Relaxed surfaces of CaGeB2O6 (R-3c)

Miller indices refer to the conventional cell with roughly a = 4.7 Å, c = 31.8 Å. A slab's termination, or an adsorbate's site, needn't be the most stable one. Unless it was free, the lattice is the bulk crystal's, which may come from another functional.

A (01-18) slab with H2O added as an adsorbate (24 B, 12 Ca, 12 Ge, 2 H and 73 O atoms), relaxed in r2SCAN with the first 40 atoms held:
123
Lattice="9.3896 0 0 0 15.1152 0 0 0 22.7544" pbc="T T F"
O 2.052 6.356 6.55
O 6.745 6.356 6.552
O 2.636 13.914 6.551
O 7.335 13.913 6.552
O 3.361 2.453 6.662
O 8.055 2.452 6.663
O 1.329 10.008 6.663
O 6.024 10.01 6.662
O 3.856 4.958 7.133
O 8.55 4.959 7.131
B 2.45 5.215 7.077
B 7.144 5.215 7.077
O 0.834 12.514 7.131
O 5.529 12.516 7.133
B 2.239 12.772 7.077
B 6.936 12.772 7.079
O 1.083 1.867 7.211
O 5.777 1.866 7.214
Ca 0.006 7.216 7.174
Ca 4.699 7.216 7.174
O 3.608 9.423 7.213
O 8.302 9.423 7.212
Ca 4.684 14.773 7.175
Ca 9.381 14.773 7.173
B 2.455 1.791 7.444
B 7.149 1.79 7.446
B 2.236 9.347 7.446
B 6.93 9.348 7.445
Ge 0.027 3.38 7.48
Ge 4.722 3.379 7.481
Ge 4.663 10.937 7.48
Ge 9.358 10.936 7.481
O 1.616 4.319 7.8
O 6.311 4.318 7.8
O 3.074 11.876 7.799
O 7.769 11.875 7.802
O 2.943 0.923 8.395
O 7.639 0.924 8.398
O 1.747 8.48 8.398
O 6.441 8.482 8.398
O 4.216 3.212 9.217
O 8.915 3.225 9.227
O 0.471 10.792 9.225
O 5.166 10.794 9.22
O 3.846 7.132 9.406
O 8.537 7.142 9.446
O 0.855 14.703 9.433
O 5.529 14.688 9.411
B 0.009 2.205 10.036
B 4.711 2.218 10.041
B 4.684 9.776 10.038
B 9.384 9.775 10.049
O 8.036 14.02 10.049
Ge 7.046 0.514 10.093
Ge 2.35 0.552 10.131
Ca 2.241 4.337 10.089
O 1.356 6.5 10.068
O 6.041 6.474 10.082
Ge 2.344 8.084 10.122
Ge 7.035 8.082 10.125
Ca 2.417 11.862 10.115
Ca 7.107 11.85 10.115
O 3.322 14.058 10.111
O 1.367 2.139 10.162
O 6.07 2.13 10.19
Ca 7.046 4.338 10.187
B 4.682 6.391 10.187
O 3.326 9.697 10.16
O 8.027 9.694 10.179
B 0.004 13.965 10.198
B 4.683 13.969 10.204
B 9.384 6.425 10.264
O 8.56 1.437 10.789
O 3.868 1.481 10.824
O 0.848 9.059 10.832
O 5.532 9.055 10.817
O 4.179 5.367 10.989
O 0.505 12.98 11.041
O 5.172 12.96 11.024
O 8.907 5.47 11.117
O 6.483 0.11 11.828
O 2.971 7.703 11.842
O 1.771 0.254 11.924
O 7.566 7.731 11.875
O 1.597 4.283 12.339
O 6.165 4.21 12.449
O 3.072 11.869 12.437
O 7.776 11.866 12.44
Ge 4.648 5.205 12.73
O 8.435 3.595 12.774
B 2.413 6.839 12.764
B 7.073 6.823 12.787
Ge 4.653 12.793 12.759
Ge 9.376 12.784 12.769
B 2.238 14.424 12.82
B 6.943 14.353 12.794
Ca 4.835 1.348 12.976
Ca 9.198 1.399 13.022
Ge 0.019 5.219 12.961
O 5.693 6.724 12.982
O 1.052 6.817 12.955
Ca 9.347 8.943 13.043
Ca 4.692 8.963 13.042
O 3.614 14.327 13.036
B 7.1 3.344 13.074
O 3.753 3.558 13.096
O 0.845 11.211 13.121
O 5.533 11.228 13.103
O 8.308 14.29 13.053
B 2.374 3.537 13.173
B 2.254 10.964 13.172
B 6.94 10.975 13.173
O 3.275 6.082 13.537
O 7.94 6.153 13.584
O 1.342 13.728 13.58
O 6.015 13.733 13.578
O 6.789 2.207 13.695
O 2.675 9.839 13.706
O 7.336 9.848 13.722
O 1.752 2.646 14.069
H 1.15 3.297 14.565
O 0.484 4.737 14.691
H 9.177 5.023 15.29

A (01-18) slab with H2O added as an adsorbate (24 B, 12 Ca, 12 Ge, 2 H and 73 O atoms), relaxed in r2SCAN with the first 40 atoms held:
123
Lattice="9.3896 0 0 0 15.1152 0 0 0 22.7544" pbc="T T F"
O 2.052 6.356 6.55
O 6.745 6.356 6.552
O 2.636 13.914 6.551
O 7.335 13.913 6.552
O 3.361 2.453 6.662
O 8.055 2.452 6.663
O 1.329 10.008 6.663
O 6.024 10.01 6.662
O 3.856 4.958 7.133
O 8.55 4.959 7.131
B 2.45 5.215 7.077
B 7.144 5.215 7.077
O 0.834 12.514 7.131
O 5.529 12.516 7.133
B 2.239 12.772 7.077
B 6.936 12.772 7.079
O 1.083 1.867 7.211
O 5.777 1.866 7.214
Ca 0.006 7.216 7.174
Ca 4.699 7.216 7.174
O 3.608 9.423 7.213
O 8.302 9.423 7.212
Ca 4.684 14.773 7.175
Ca 9.381 14.773 7.173
B 2.455 1.791 7.444
B 7.149 1.79 7.446
B 2.236 9.347 7.446
B 6.93 9.348 7.445
Ge 0.027 3.38 7.48
Ge 4.722 3.379 7.481
Ge 4.663 10.937 7.48
Ge 9.358 10.936 7.481
O 1.616 4.319 7.8
O 6.311 4.318 7.8
O 3.074 11.876 7.799
O 7.769 11.875 7.802
O 2.943 0.923 8.395
O 7.639 0.924 8.398
O 1.747 8.48 8.398
O 6.441 8.482 8.398
O 4.214 3.226 9.223
O 8.911 3.223 9.219
O 0.465 10.777 9.224
O 5.175 10.785 9.222
O 3.837 7.147 9.424
O 8.539 7.131 9.41
O 0.848 14.676 9.416
O 5.541 14.719 9.397
B 0.005 2.212 10.041
B 4.697 2.214 10.047
B 4.686 9.775 10.046
Ge 2.348 0.528 10.116
Ge 7.047 0.536 10.118
Ca 2.268 4.311 10.115
Ca 6.966 4.308 10.114
O 1.359 6.493 10.081
O 6.039 6.476 10.059
Ge 2.338 8.104 10.135
Ge 7.03 8.079 10.113
B 9.379 9.765 10.053
Ca 2.408 11.873 10.103
Ca 7.126 11.859 10.126
O 3.343 14.046 10.06
O 8.028 14.039 10.072
O 1.363 2.13 10.161
O 6.056 2.138 10.172
B 0 6.406 10.192
B 4.681 6.411 10.198
O 3.328 9.704 10.166
O 8.02 9.681 10.183
B 4.703 13.982 10.175
B 9.386 13.955 10.201
O 3.85 1.485 10.827
O 8.55 1.484 10.823
O 0.835 9.043 10.836
O 5.532 9.04 10.823
O 4.19 5.408 11.028
O 8.906 5.383 11.001
O 0.474 12.937 11.023
O 5.207 12.989 11.001
O 1.746 0.13 11.836
O 6.469 0.154 11.845
O 7.607 7.662 11.833
O 2.931 7.748 11.879
O 1.608 4.272 12.426
O 6.297 4.293 12.43
O 3.088 11.918 12.385
O 7.819 11.803 12.478
Ge 0.025 5.222 12.74
Ge 4.677 12.84 12.732
Ge 4.703 5.233 12.763
B 2.441 6.836 12.788
B 7.133 6.794 12.792
Ge 0.003 12.769 12.772
B 2.246 14.393 12.793
B 6.956 14.392 12.789
O 1.069 6.729 12.986
O 5.765 6.731 13.048
O 3.62 14.34 13.03
O 8.327 14.291 13.014
Ca 0.006 1.397 13.057
Ca 4.709 1.41 13.066
O 8.541 3.648 13.085
O 3.847 3.653 13.114
Ca 9.245 8.93 13.093
Ca 4.793 8.99 13.092
O 0.912 11.194 13.12
O 5.525 11.263 13.052
B 2.442 3.389 13.161
B 7.134 3.402 13.156
B 2.328 11.046 13.199
B 6.905 10.956 13.156
O 8.051 6.145 13.568
O 3.335 6.158 13.575
O 1.353 13.717 13.582
O 6.044 13.736 13.568
O 2.047 2.25 13.695
O 6.737 2.271 13.704
O 7.192 9.769 13.663
O 2.872 10.034 13.862
H 1.796 9.348 14.828
O 0.954 8.911 15.17
H 1.216 8.102 15.614

A (01-18) slab with H2O added as an adsorbate (24 B, 12 Ca, 12 Ge, 2 H and 73 O atoms), relaxed in r2SCAN with the first 40 atoms held:
123
Lattice="9.3896 0 0 0 15.1152 0 0 0 22.7544" pbc="T T F"
O 2.052 6.356 6.55
O 6.745 6.356 6.552
O 2.636 13.914 6.551
O 7.335 13.913 6.552
O 3.361 2.453 6.662
O 8.055 2.452 6.663
O 1.329 10.008 6.663
O 6.024 10.01 6.662
O 3.856 4.958 7.133
O 8.55 4.959 7.131
B 2.45 5.215 7.077
B 7.144 5.215 7.077
O 0.834 12.514 7.131
O 5.529 12.516 7.133
B 2.239 12.772 7.077
B 6.936 12.772 7.079
O 1.083 1.867 7.211
O 5.777 1.866 7.214
Ca 0.006 7.216 7.174
Ca 4.699 7.216 7.174
O 3.608 9.423 7.213
O 8.302 9.423 7.212
Ca 4.684 14.773 7.175
Ca 9.381 14.773 7.173
B 2.455 1.791 7.444
B 7.149 1.79 7.446
B 2.236 9.347 7.446
B 6.93 9.348 7.445
Ge 0.027 3.38 7.48
Ge 4.722 3.379 7.481
Ge 4.663 10.937 7.48
Ge 9.358 10.936 7.481
O 1.616 4.319 7.8
O 6.311 4.318 7.8
O 3.074 11.876 7.799
O 7.769 11.875 7.802
O 2.943 0.923 8.395
O 7.639 0.924 8.398
O 1.747 8.48 8.398
O 6.441 8.482 8.398
O 4.216 3.218 9.218
O 8.914 3.229 9.225
O 0.473 10.786 9.223
O 5.167 10.789 9.221
O 3.841 7.13 9.408
O 8.535 7.137 9.434
O 0.851 14.695 9.423
O 5.537 14.692 9.411
B 0.008 2.212 10.043
B 4.705 2.215 10.042
B 4.684 9.774 10.04
B 9.385 9.772 10.048
Ge 2.349 0.542 10.124
Ge 7.048 0.527 10.109
Ca 2.26 4.329 10.089
Ca 7.005 4.326 10.147
O 1.35 6.495 10.078
O 6.042 6.48 10.074
Ge 2.342 8.084 10.121
Ge 7.034 8.084 10.123
Ca 2.418 11.866 10.116
Ca 7.11 11.86 10.118
O 8.034 14.033 10.063
O 3.33 14.051 10.088
O 1.365 2.136 10.16
O 6.063 2.135 10.18
B 4.685 6.4 10.192
B 9.378 6.415 10.241
O 3.326 9.693 10.163
O 8.027 9.692 10.18
B 0.002 13.965 10.198
B 4.69 13.969 10.197
O 3.861 1.48 10.822
O 8.553 1.469 10.813
O 0.846 9.051 10.831
O 5.532 9.051 10.82
O 4.191 5.384 11.004
O 0.494 12.966 11.031
O 5.176 12.96 11.02
O 8.892 5.443 11.084
O 6.466 0.127 11.836
O 2.968 7.696 11.842
O 1.766 0.2 11.883
O 7.581 7.717 11.865
O 1.609 4.315 12.32
O 6.237 4.247 12.441
O 3.076 11.869 12.434
O 7.779 11.856 12.442
Ge 4.673 5.201 12.741
B 2.43 6.844 12.776
B 7.102 6.814 12.793
Ge 4.66 12.801 12.757
Ge 9.373 12.79 12.766
B 2.241 14.408 12.807
B 6.943 14.372 12.795
Ge 0.028 5.225 12.875
Ca 4.78 1.377 13.011
O 8.495 3.625 12.978
O 5.722 6.72 13.01
O 1.065 6.809 12.999
Ca 9.338 8.96 13.04
O 3.615 14.322 13.034
O 8.31 14.298 13.039
Ca 9.318 1.409 13.061
B 7.119 3.371 13.131
B 2.373 3.456 13.128
O 3.786 3.6 13.071
Ca 4.708 8.968 13.052
O 0.847 11.213 13.116
O 5.531 11.23 13.102
B 2.256 10.964 13.167
B 6.935 10.972 13.17
O 3.292 6.112 13.572
O 7.997 6.156 13.577
O 1.341 13.726 13.578
O 6.025 13.729 13.576
O 6.756 2.232 13.702
O 2.675 9.835 13.698
O 7.321 9.835 13.713
O 1.815 2.509 13.882
H 1.007 3.88 14.741
O 0.661 4.813 14.803
H 1.447 5.369 14.928

A (01-18) slab with NH3 added as an adsorbate (24 B, 12 Ca, 12 Ge, 3 H, 1 N and 72 O atoms), relaxed in r2SCAN with the first 40 atoms held:
124
Lattice="9.3896 0 0 0 15.1152 0 0 0 22.7544" pbc="T T F"
O 2.052 6.356 6.55
O 6.745 6.356 6.552
O 2.636 13.914 6.551
O 7.335 13.913 6.552
O 3.361 2.453 6.662
O 8.055 2.452 6.663
O 1.329 10.008 6.663
O 6.024 10.01 6.662
O 3.856 4.958 7.133
O 8.55 4.959 7.131
B 2.45 5.215 7.077
B 7.144 5.215 7.077
O 0.834 12.514 7.131
O 5.529 12.516 7.133
B 2.239 12.772 7.077
B 6.936 12.772 7.079
O 1.083 1.867 7.211
O 5.777 1.866 7.214
Ca 0.006 7.216 7.174
Ca 4.699 7.216 7.174
O 3.608 9.423 7.213
O 8.302 9.423 7.212
Ca 4.684 14.773 7.175
Ca 9.381 14.773 7.173
B 2.455 1.791 7.444
B 7.149 1.79 7.446
B 2.236 9.347 7.446
B 6.93 9.348 7.445
Ge 0.027 3.38 7.48
Ge 4.722 3.379 7.481
Ge 4.663 10.937 7.48
Ge 9.358 10.936 7.481
O 1.616 4.319 7.8
O 6.311 4.318 7.8
O 3.074 11.876 7.799
O 7.769 11.875 7.802
O 2.943 0.923 8.395
O 7.639 0.924 8.398
O 1.747 8.48 8.398
O 6.441 8.482 8.398
O 4.214 3.225 9.222
O 8.909 3.224 9.219
O 0.468 10.779 9.223
O 5.175 10.785 9.222
O 3.84 7.141 9.419
O 8.54 7.133 9.411
O 0.846 14.678 9.415
O 5.54 14.715 9.399
B 0.003 2.213 10.041
B 4.696 2.213 10.046
B 4.688 9.774 10.045
Ge 2.347 0.528 10.116
Ge 7.045 0.534 10.118
Ca 2.269 4.311 10.115
Ca 6.966 4.308 10.116
O 1.359 6.491 10.077
O 6.042 6.478 10.063
Ge 2.341 8.099 10.132
Ge 7.032 8.082 10.116
B 9.383 9.765 10.051
Ca 2.41 11.871 10.107
Ca 7.122 11.858 10.125
O 3.34 14.046 10.059
O 8.027 14.039 10.071
O 1.361 2.131 10.162
O 6.055 2.137 10.173
B 0 6.407 10.192
B 4.684 6.408 10.196
O 3.33 9.7 10.165
O 8.023 9.682 10.181
B 4.7 13.979 10.177
B 9.385 13.956 10.2
O 3.848 1.486 10.827
O 8.548 1.485 10.823
O 0.84 9.043 10.833
O 5.535 9.041 10.823
O 4.196 5.402 11.023
O 8.906 5.388 11.006
O 0.474 12.94 11.024
O 5.198 12.983 11.002
O 1.744 0.134 11.836
O 6.463 0.151 11.845
O 7.611 7.671 11.839
O 2.937 7.731 11.868
O 1.61 4.279 12.427
O 6.299 4.29 12.432
O 3.075 11.917 12.393
O 7.806 11.816 12.469
Ge 0.027 5.228 12.744
Ge 4.666 12.833 12.732
Ge 4.707 5.232 12.761
B 2.446 6.834 12.79
B 7.136 6.801 12.795
Ge 9.385 12.775 12.771
B 2.242 14.397 12.795
B 6.948 14.389 12.791
O 1.073 6.736 13
O 5.767 6.732 13.046
O 3.616 14.341 13.03
O 8.318 14.293 13.022
Ca 0.003 1.397 13.056
Ca 4.713 1.408 13.06
O 3.847 3.651 13.111
O 8.544 3.651 13.09
Ca 9.268 8.939 13.093
Ca 4.766 8.985 13.085
O 0.892 11.203 13.133
O 5.519 11.257 13.057
B 2.441 3.391 13.16
B 7.138 3.402 13.16
B 2.311 11.019 13.189
B 6.904 10.962 13.157
O 8.05 6.146 13.571
O 3.341 6.156 13.575
O 1.344 13.727 13.584
O 6.035 13.733 13.569
O 2.041 2.256 13.698
O 6.743 2.269 13.707
O 7.212 9.79 13.685
O 2.831 9.976 13.805
H 1.605 9.252 15.199
N 0.71 8.801 15.41
H 0.903 7.873 15.766
H 0.254 9.322 16.148

A (01-18) slab with NH3 added as an adsorbate (24 B, 12 Ca, 12 Ge, 3 H, 1 N and 72 O atoms), relaxed in r2SCAN with the first 40 atoms held:
124
Lattice="9.3896 0 0 0 15.1152 0 0 0 22.7544" pbc="T T F"
O 2.052 6.356 6.55
O 6.745 6.356 6.552
O 2.636 13.914 6.551
O 7.335 13.913 6.552
O 3.361 2.453 6.662
O 8.055 2.452 6.663
O 1.329 10.008 6.663
O 6.024 10.01 6.662
O 3.856 4.958 7.133
O 8.55 4.959 7.131
B 2.45 5.215 7.077
B 7.144 5.215 7.077
O 0.834 12.514 7.131
O 5.529 12.516 7.133
B 2.239 12.772 7.077
B 6.936 12.772 7.079
O 1.083 1.867 7.211
O 5.777 1.866 7.214
Ca 0.006 7.216 7.174
Ca 4.699 7.216 7.174
O 3.608 9.423 7.213
O 8.302 9.423 7.212
Ca 4.684 14.773 7.175
Ca 9.381 14.773 7.173
B 2.455 1.791 7.444
B 7.149 1.79 7.446
B 2.236 9.347 7.446
B 6.93 9.348 7.445
Ge 0.027 3.38 7.48
Ge 4.722 3.379 7.481
Ge 4.663 10.937 7.48
Ge 9.358 10.936 7.481
O 1.616 4.319 7.8
O 6.311 4.318 7.8
O 3.074 11.876 7.799
O 7.769 11.875 7.802
O 2.943 0.923 8.395
O 7.639 0.924 8.398
O 1.747 8.48 8.398
O 6.441 8.482 8.398
O 4.209 3.221 9.218
O 8.918 3.232 9.226
O 0.47 10.788 9.222
O 5.173 10.792 9.219
O 3.841 7.132 9.402
O 8.532 7.12 9.449
O 0.849 14.689 9.419
O 5.537 14.694 9.411
B 0.006 2.212 10.039
B 4.7 2.22 10.044
B 4.688 9.777 10.037
B 9.386 9.772 10.045
Ge 2.351 0.536 10.119
Ge 7.041 0.532 10.112
Ca 2.247 4.324 10.106
O 1.353 6.494 10.084
O 6.036 6.48 10.079
Ge 2.346 8.086 10.117
Ge 7.034 8.079 10.125
Ca 2.416 11.866 10.115
Ca 7.115 11.86 10.118
O 3.334 14.046 10.082
O 8.029 14.038 10.068
O 1.362 2.129 10.165
O 6.06 2.14 10.173
Ca 7.013 4.333 10.154
B 4.678 6.401 10.191
O 3.33 9.697 10.154
O 8.029 9.686 10.182
B 4.693 13.967 10.196
B 9.387 13.963 10.197
B 9.383 6.406 10.261
O 3.855 1.484 10.825
O 8.548 1.473 10.81
O 0.851 9.054 10.826
O 5.535 9.053 10.819
O 4.179 5.394 11.01
O 0.485 12.959 11.027
O 5.181 12.96 11.021
O 8.908 5.433 11.112
O 6.458 0.143 11.843
O 2.977 7.715 11.834
O 1.763 0.17 11.864
O 7.58 7.712 11.87
O 1.611 4.29 12.364
O 6.246 4.28 12.43
O 3.077 11.866 12.433
O 7.778 11.852 12.446
Ge 4.672 5.222 12.745
B 7.102 6.822 12.809
B 2.431 6.866 12.768
Ge 4.663 12.801 12.757
Ge 9.366 12.791 12.764
B 2.239 14.396 12.804
B 6.938 14.385 12.795
Ge 0.047 5.218 12.915
Ca 4.724 1.387 13.038
Ca 9.361 1.401 13.02
O 8.478 3.615 13.014
O 5.722 6.735 13.032
O 1.065 6.833 12.972
Ca 4.7 8.974 13.045
Ca 9.336 8.965 13.018
O 3.612 14.315 13.038
O 8.308 14.305 13.032
B 2.403 3.421 13.138
B 7.092 3.382 13.139
O 3.812 3.627 13.102
O 0.846 11.214 13.114
O 5.531 11.229 13.11
B 2.255 10.966 13.17
B 6.934 10.971 13.178
O 3.29 6.14 13.568
O 7.998 6.177 13.605
O 1.335 13.726 13.58
O 6.026 13.73 13.576
O 6.685 2.271 13.732
O 2.674 9.841 13.711
O 7.322 9.836 13.724
O 1.915 2.384 13.809
N 0.621 4.894 14.865
H 0.93 3.923 14.973
H 1.393 5.52 15.083
H 9.218 5.088 15.468

A (01-18) slab with NH3 added as an adsorbate (24 B, 12 Ca, 12 Ge, 3 H, 1 N and 72 O atoms), relaxed in r2SCAN with the first 40 atoms held:
124
Lattice="9.3896 0 0 0 15.1152 0 0 0 22.7544" pbc="T T F"
O 2.052 6.356 6.55
O 6.745 6.356 6.552
O 2.636 13.914 6.551
O 7.335 13.913 6.552
O 3.361 2.453 6.662
O 8.055 2.452 6.663
O 1.329 10.008 6.663
O 6.024 10.01 6.662
O 3.856 4.958 7.133
O 8.55 4.959 7.131
B 2.45 5.215 7.077
B 7.144 5.215 7.077
O 0.834 12.514 7.131
O 5.529 12.516 7.133
B 2.239 12.772 7.077
B 6.936 12.772 7.079
O 1.083 1.867 7.211
O 5.777 1.866 7.214
Ca 0.006 7.216 7.174
Ca 4.699 7.216 7.174
O 3.608 9.423 7.213
O 8.302 9.423 7.212
Ca 4.684 14.773 7.175
Ca 9.381 14.773 7.173
B 2.455 1.791 7.444
B 7.149 1.79 7.446
B 2.236 9.347 7.446
B 6.93 9.348 7.445
Ge 0.027 3.38 7.48
Ge 4.722 3.379 7.481
Ge 4.663 10.937 7.48
Ge 9.358 10.936 7.481
O 1.616 4.319 7.8
O 6.311 4.318 7.8
O 3.074 11.876 7.799
O 7.769 11.875 7.802
O 2.943 0.923 8.395
O 7.639 0.924 8.398
O 1.747 8.48 8.398
O 6.441 8.482 8.398
O 4.209 3.221 9.218
O 8.918 3.232 9.226
O 0.471 10.786 9.221
O 5.173 10.791 9.219
O 3.842 7.131 9.402
O 8.533 7.121 9.449
O 0.848 14.688 9.418
O 5.537 14.695 9.411
B 0.006 2.211 10.04
B 4.7 2.22 10.043
B 4.688 9.777 10.037
B 9.386 9.771 10.045
Ge 2.35 0.535 10.119
Ge 7.041 0.532 10.111
Ca 2.248 4.325 10.106
O 1.353 6.494 10.084
O 6.038 6.48 10.079
Ge 2.346 8.085 10.116
Ge 7.034 8.079 10.124
Ca 2.415 11.865 10.114
Ca 7.115 11.86 10.118
O 3.333 14.045 10.08
O 8.029 14.038 10.068
O 1.363 2.129 10.165
O 6.06 2.14 10.174
Ca 7.014 4.333 10.152
B 4.68 6.4 10.191
O 3.33 9.697 10.153
O 8.029 9.686 10.182
B 4.693 13.968 10.195
B 9.387 13.963 10.196
B 9.383 6.406 10.261
O 3.856 1.483 10.824
O 8.548 1.472 10.81
O 0.85 9.054 10.826
O 5.535 9.053 10.82
O 4.181 5.392 11.009
O 0.485 12.958 11.026
O 5.181 12.961 11.02
O 8.908 5.432 11.111
O 6.459 0.143 11.843
O 2.979 7.715 11.834
O 1.762 0.167 11.863
O 7.581 7.713 11.87
O 1.615 4.29 12.365
O 6.248 4.277 12.431
O 3.077 11.867 12.431
O 7.778 11.85 12.446
Ge 4.674 5.219 12.745
B 7.104 6.822 12.807
B 2.432 6.866 12.768
Ge 4.663 12.801 12.756
Ge 9.368 12.79 12.762
B 2.239 14.395 12.803
B 6.938 14.383 12.794
Ge 0.048 5.217 12.914
Ca 4.731 1.387 13.033
Ca 9.36 1.4 13.023
O 8.482 3.614 13.011
O 5.725 6.733 13.029
O 1.067 6.833 12.97
Ca 4.701 8.972 13.046
Ca 9.334 8.967 13.017
O 3.612 14.315 13.037
O 8.309 14.303 13.031
B 2.402 3.42 13.14
B 7.098 3.381 13.138
O 3.812 3.625 13.104
O 0.847 11.213 13.113
O 5.53 11.229 13.108
B 2.256 10.966 13.169
B 6.933 10.971 13.178
O 3.294 6.141 13.568
O 8 6.176 13.603
O 1.336 13.724 13.579
O 6.027 13.73 13.575
O 6.694 2.266 13.729
O 2.677 9.843 13.713
O 7.32 9.835 13.725
O 1.912 2.382 13.808
N 0.64 4.892 14.859
H 0.9 3.911 14.974
H 1.458 5.468 15.041
H 9.272 5.147 15.482

A (01-18) slab (24 B, 12 Ca, 12 Ge and 72 O atoms), relaxed in r2SCAN with the first 40 atoms held:
120
Lattice="9.3896 0 0 0 15.1152 0 0 0 22.7544" pbc="T T F"
O 2.052 6.356 6.55
O 6.745 6.356 6.552
O 2.636 13.914 6.551
O 7.335 13.913 6.552
O 3.361 2.453 6.662
O 8.055 2.452 6.663
O 1.329 10.008 6.663
O 6.024 10.01 6.662
O 3.856 4.958 7.133
O 8.55 4.959 7.131
B 2.45 5.215 7.077
B 7.144 5.215 7.077
O 0.834 12.514 7.131
O 5.529 12.516 7.133
B 2.239 12.772 7.077
B 6.936 12.772 7.079
O 1.083 1.867 7.211
O 5.777 1.866 7.214
Ca 0.006 7.216 7.174
Ca 4.699 7.216 7.174
O 3.608 9.423 7.213
O 8.302 9.423 7.212
Ca 4.684 14.773 7.175
Ca 9.381 14.773 7.173
B 2.455 1.791 7.444
B 7.149 1.79 7.446
B 2.236 9.347 7.446
B 6.93 9.348 7.445
Ge 0.027 3.38 7.48
Ge 4.722 3.379 7.481
Ge 4.663 10.937 7.48
Ge 9.358 10.936 7.481
O 1.616 4.319 7.8
O 6.311 4.318 7.8
O 3.074 11.876 7.799
O 7.769 11.875 7.802
O 2.943 0.923 8.395
O 7.639 0.924 8.398
O 1.747 8.48 8.398
O 6.441 8.482 8.398
O 4.212 3.225 9.221
O 8.907 3.225 9.22
O 0.479 10.782 9.221
O 5.172 10.783 9.221
O 3.847 7.134 9.41
O 8.542 7.134 9.41
O 0.844 14.69 9.409
O 5.539 14.691 9.41
B 0 2.214 10.044
B 4.694 2.213 10.045
B 4.691 9.772 10.045
B 9.386 9.771 10.045
Ge 2.345 0.532 10.117
Ge 7.041 0.532 10.119
Ca 2.272 4.311 10.118
Ca 6.967 4.311 10.118
O 1.358 6.486 10.07
O 6.053 6.486 10.07
Ge 2.345 8.09 10.119
Ge 7.04 8.09 10.119
Ca 2.418 11.869 10.118
Ca 7.112 11.869 10.119
O 3.333 14.044 10.068
O 8.028 14.044 10.07
O 1.358 2.134 10.166
O 6.053 2.135 10.168
B -0.001 6.408 10.193
B 4.694 6.408 10.193
O 3.332 9.693 10.168
O 8.027 9.693 10.169
B 4.691 13.965 10.192
B 9.386 13.964 10.193
O 3.847 1.487 10.827
O 8.542 1.488 10.827
O 0.843 9.045 10.828
O 5.538 9.046 10.828
O 4.212 5.397 11.017
O 8.906 5.397 11.017
O 0.478 12.954 11.017
O 5.173 12.954 11.017
O 1.747 0.14 11.839
O 6.442 0.14 11.84
O 2.943 7.698 11.841
O 7.637 7.698 11.841
O 1.615 4.303 12.436
O 6.31 4.303 12.437
O 3.073 11.862 12.437
O 7.769 11.861 12.437
Ge 0.027 5.242 12.757
Ge 4.721 5.242 12.757
B 2.454 6.832 12.792
B 7.149 6.831 12.793
Ge 4.662 12.8 12.757
Ge 9.358 12.8 12.758
B 2.235 14.39 12.792
B 6.93 14.389 12.793
O 1.082 6.755 13.025
O 5.777 6.755 13.026
O 3.607 14.314 13.025
O 8.302 14.313 13.026
Ca 0.004 1.405 13.064
Ca 4.699 1.406 13.064
O 3.855 3.663 13.106
O 8.55 3.663 13.106
Ca 4.686 8.963 13.064
Ca 9.379 8.962 13.064
O 0.834 11.221 13.107
O 5.529 11.222 13.107
B 2.449 3.407 13.16
B 7.144 3.407 13.16
B 2.24 10.965 13.16
B 6.934 10.965 13.16
O 3.36 6.169 13.575
O 8.055 6.169 13.575
O 1.329 13.728 13.575
O 6.024 13.728 13.576
O 2.051 2.265 13.686
O 6.745 2.266 13.687
O 2.639 9.823 13.686
O 7.332 9.823 13.685
